Relaxed structures: Cmcm InBr(010) on I4/mmm Ba3In2O6(001)

4 cells of InBr(010) on 5 of Ba3In2O6(001), with [001] along [2-10]; the film is strained by +4.2% and +3.2% in the plane and −2.7% along its normal. The learned potential PET-MAD placed the film on the substrate, for up to three pairs of terminations. DFT then relaxed up to 6 Å on each side of the interface, with the rest of the substrate held and the rest of the film rigid, and the same atoms of each slab alone.

The interface (45 Ba, 32 Br, 62 In and 90 O atoms), relaxed in r2SCAN+rVV10:
229
Lattice="4.1927 8.3855 0 -8.3855 4.1927 0 0 0 67.2" pbc="T T F"
O -2.101 2.101 6.647
O -6.293 6.294 6.647
O -2.101 6.294 6.647
O 2.092 6.294 6.647
O -2.101 10.487 6.647
Ba -4.191 4.19 6.968
Ba 0.002 4.19 6.968
Ba -4.191 8.383 6.968
Ba 0.002 8.383 6.968
Ba -4.191 12.575 6.968
In -2.096 2.098 8.706
In -6.289 6.29 8.706
In -2.096 6.29 8.706
In 2.096 6.29 8.706
In -2.096 10.483 8.706
O -0.001 2.096 9.104
O -6.29 4.193 9.107
O -2.097 4.193 9.107
O 2.096 4.193 9.107
O -4.194 6.288 9.104
O -0.001 6.288 9.104
O -2.097 8.386 9.107
O 2.096 8.386 9.107
O -4.194 10.481 9.104
O -0.001 10.481 9.104
Ba -4.194 4.191 10.915
Ba -0.001 4.191 10.915
Ba -4.194 8.384 10.915
Ba -0.001 8.384 10.915
Ba 4.192 8.384 10.915
O -4.193 2.096 12.728
O 0 2.096 12.728
O -6.289 4.193 12.728
O -2.096 4.193 12.728
O 2.096 4.193 12.728
O -4.193 6.289 12.728
O 0 6.289 12.728
O -2.096 8.386 12.728
O 2.096 8.385 12.728
O -4.193 10.482 12.728
In -2.096 2.096 13.123
In -6.289 6.289 13.123
In -2.096 6.289 13.123
In 2.096 6.289 13.123
In -2.096 10.482 13.123
Ba 0 0 14.867
Ba -4.193 4.193 14.867
Ba 0 4.193 14.867
Ba -4.193 8.386 14.867
Ba 0 8.386 14.867
O -2.096 2.096 15.205
O -6.289 6.289 15.205
O -2.096 6.289 15.205
O 2.096 6.289 15.205
O -2.096 10.482 15.205
O 0 0 17.413
O -4.193 4.193 17.413
O 0 4.193 17.413
O -4.193 8.386 17.413
O 0 8.386 17.413
Ba -2.096 2.096 17.75
Ba -6.289 6.289 17.75
Ba -2.096 6.289 17.75
Ba 2.096 6.289 17.75
Ba -2.096 10.482 17.75
In 0 0 19.495
In -4.193 4.193 19.495
In 0 4.193 19.495
In -4.193 8.385 19.495
In 0 8.385 19.495
O -4.193 2.096 19.889
O 0 2.096 19.889
O -6.289 4.193 19.889
O -2.096 4.193 19.889
O 2.096 4.193 19.889
O -4.193 6.289 19.889
O 0 6.289 19.889
O -2.096 8.386 19.889
O 2.096 8.385 19.889
O -4.193 10.482 19.889
Ba -2.096 2.096 21.695
Ba -6.289 6.289 21.695
Ba -2.096 6.289 21.695
Ba 2.096 6.289 21.695
Ba -2.096 10.482 21.695
O -4.193 2.096 23.501
O 0 2.096 23.501
O -6.289 4.193 23.501
O -2.096 4.193 23.501
O 2.096 4.193 23.501
O -4.193 6.289 23.501
O 0 6.289 23.501
O -2.096 8.386 23.501
O 2.096 8.385 23.501
O -4.193 10.482 23.501
In 0 0 23.895
In -4.193 4.193 23.895
In 0 4.193 23.895
In -4.193 8.386 23.895
In 0 8.386 23.895
Ba -2.096 2.096 25.639
Ba -6.289 6.289 25.639
Ba -2.096 6.289 25.639
Ba 2.096 6.289 25.639
Ba -2.096 10.482 25.639
O 0 0 25.977
O -4.193 4.193 25.977
O 0 4.193 25.977
O -4.193 8.385 25.977
O 0 8.385 25.977
O -2.096 2.096 28.185
O -6.289 6.289 28.185
O -2.096 6.289 28.185
O 2.096 6.289 28.185
O -2.096 10.482 28.185
Ba 0 0 28.523
Ba -4.193 4.193 28.523
Ba 0 4.193 28.523
Ba -4.193 8.386 28.523
Ba 0 8.386 28.523
In -2.096 2.096 30.267
In -6.289 6.289 30.267
In -2.096 6.289 30.267
In 2.096 6.289 30.267
In -2.096 10.482 30.267
O -4.193 2.096 30.661
O 0 2.096 30.661
O -6.289 4.193 30.661
O -2.096 4.193 30.661
O 2.096 4.193 30.661
O -4.193 6.289 30.661
O 0 6.289 30.661
O -2.096 8.386 30.661
O 2.096 8.385 30.661
O -4.193 10.482 30.661
Ba -4.196 8.417 32.447
Ba -4.185 4.155 32.46
Ba -0.001 4.195 32.481
Ba 0.014 8.393 32.491
Ba 4.181 8.371 32.451
O -4.199 6.297 34.065
O 0.019 2.062 34.208
O -6.282 4.147 34.212
O -2.091 8.398 34.242
O -2.095 4.157 34.278
O 2.093 4.222 34.312
O -0.009 6.304 34.302
O 2.101 8.394 34.313
O -4.21 10.498 34.349
In -6.274 6.289 34.516
O 0.018 10.456 34.469
In -2.13 6.267 34.563
In -2.065 2.084 34.736
In 2.096 6.317 34.706
In -2.114 10.458 34.675
Ba -8.154 4.327 36.352
Ba -4.323 8.15 36.425
Ba -4.219 4.187 36.487
Ba -0.198 8.31 36.5
Ba -0.029 4.322 36.565
O -6.116 6.155 36.552
O -2.251 6.341 36.594
O -1.781 2.156 36.803
O 1.897 6.232 36.776
O -2.086 10.56 36.755
In 2.407 6.806 38.835
In -2.747 10.137 38.894
In -1.391 1.79 39.029
Br -0.466 6.532 39.395
Br -4.151 2.118 39.471
Br -6.746 4.535 39.542
Br -6.165 8.228 39.541
In -4.061 6.08 39.606
Br 1.995 7.94 42.118
Br -0.606 3.48 42.165
Br -2.751 9.77 42.185
Br -4.366 5.888 42.358
In -0.864 6.522 42.447
In -7.54 4.415 42.587
In -3.257 2.328 42.721
In -5.483 8.772 42.701
In -2.601 4.647 45.152
In -6.794 6.743 45.152
In -0.505 8.839 45.152
In -4.697 10.936 45.152
Br -1.553 1.505 45.658
Br -5.746 3.602 45.658
Br 0.543 5.698 45.658
Br -3.649 7.794 45.658
Br -2.598 4.648 48.091
Br -6.79 6.744 48.091
Br -0.502 8.84 48.091
Br -4.694 10.937 48.091
In -1.558 1.506 48.604
In -5.75 3.602 48.604
In 0.539 5.699 48.604
In -3.654 7.795 48.604
In -0.505 3.599 51.092
In -4.697 5.695 51.092
In 1.592 7.791 51.092
In -2.601 9.887 51.092
Br -3.649 2.554 51.598
Br -7.842 4.65 51.598
Br -1.553 6.746 51.598
Br -5.746 8.843 51.598
Br -0.501 3.599 54.032
Br -4.694 5.696 54.032
Br 1.595 7.792 54.032
Br -2.598 9.889 54.032
In -3.654 2.554 54.544
In -7.847 4.65 54.544
In -1.558 6.747 54.544
In -5.75 8.843 54.544
In -2.598 4.646 57.095
In -6.79 6.743 57.095
In -0.501 8.839 57.095
In -4.694 10.935 57.095
Br -1.552 1.511 57.572
Br -5.745 3.607 57.572
Br 0.544 5.704 57.572
Br -3.649 7.8 57.572
Br -2.603 4.648 60.036
Br -6.796 6.745 60.036
Br -0.507 8.841 60.036
Br -4.7 10.938 60.036
In -1.558 1.498 60.521
In -5.751 3.594 60.521
In 0.538 5.69 60.521
In -3.655 7.787 60.521

The strained slab of Cmcm InBr(010) alone (32 Br and 32 In atoms), relaxed in r2SCAN+rVV10:
64
Lattice="4.1927 8.3855 0 -8.3855 4.1927 0 0 0 34.56" pbc="T T F"
In -0.449 3.542 6.638
In -4.658 5.608 6.638
In 1.635 7.705 6.639
In -2.545 9.827 6.64
Br -3.744 2.549 7.14
Br -7.65 4.521 7.14
Br -1.36 6.618 7.14
Br -5.841 8.837 7.14
Br -0.516 3.426 9.559
Br -4.588 5.742 9.559
Br 1.701 7.838 9.56
Br -2.613 9.715 9.561
In -3.566 2.47 10.07
In -7.806 4.59 10.07
In -1.516 6.687 10.069
In -5.663 8.759 10.07
In -2.555 4.586 12.598
In -6.748 6.682 12.598
In -0.459 8.779 12.598
In -4.652 10.875 12.598
Br -1.507 1.445 13.104
Br -5.7 3.541 13.104
Br 0.589 5.637 13.104
Br -3.604 7.734 13.104
Br -2.552 4.587 15.537
Br -6.745 6.683 15.537
Br -0.456 8.78 15.537
Br -4.649 10.876 15.537
In -1.512 1.445 16.05
In -5.705 3.541 16.05
In 0.584 5.638 16.05
In -3.609 7.734 16.05
In -0.459 3.538 18.538
In -4.652 5.634 18.538
In 1.637 7.73 18.538
In -2.556 9.827 18.538
Br -3.604 2.493 19.045
Br -7.796 4.589 19.045
Br -1.507 6.686 19.045
Br -5.7 8.782 19.045
Br -0.456 3.539 21.478
Br -4.649 5.635 21.478
Br 1.64 7.731 21.478
Br -2.552 9.828 21.478
In -3.609 2.493 21.991
In -7.801 4.59 21.991
In -1.512 6.686 21.991
In -5.705 8.782 21.991
In -2.552 4.586 24.541
In -6.745 6.682 24.541
In -0.456 8.778 24.541
In -4.648 10.875 24.541
Br -1.507 1.45 25.018
Br -5.699 3.547 25.018
Br 0.59 5.643 25.018
Br -3.603 7.739 25.018
Br -2.558 4.588 27.482
Br -6.75 6.684 27.482
Br -0.461 8.78 27.482
Br -4.654 10.877 27.482
In -1.513 1.437 27.967
In -5.706 3.533 27.967
In 0.583 5.63 27.967
In -3.609 7.726 27.967
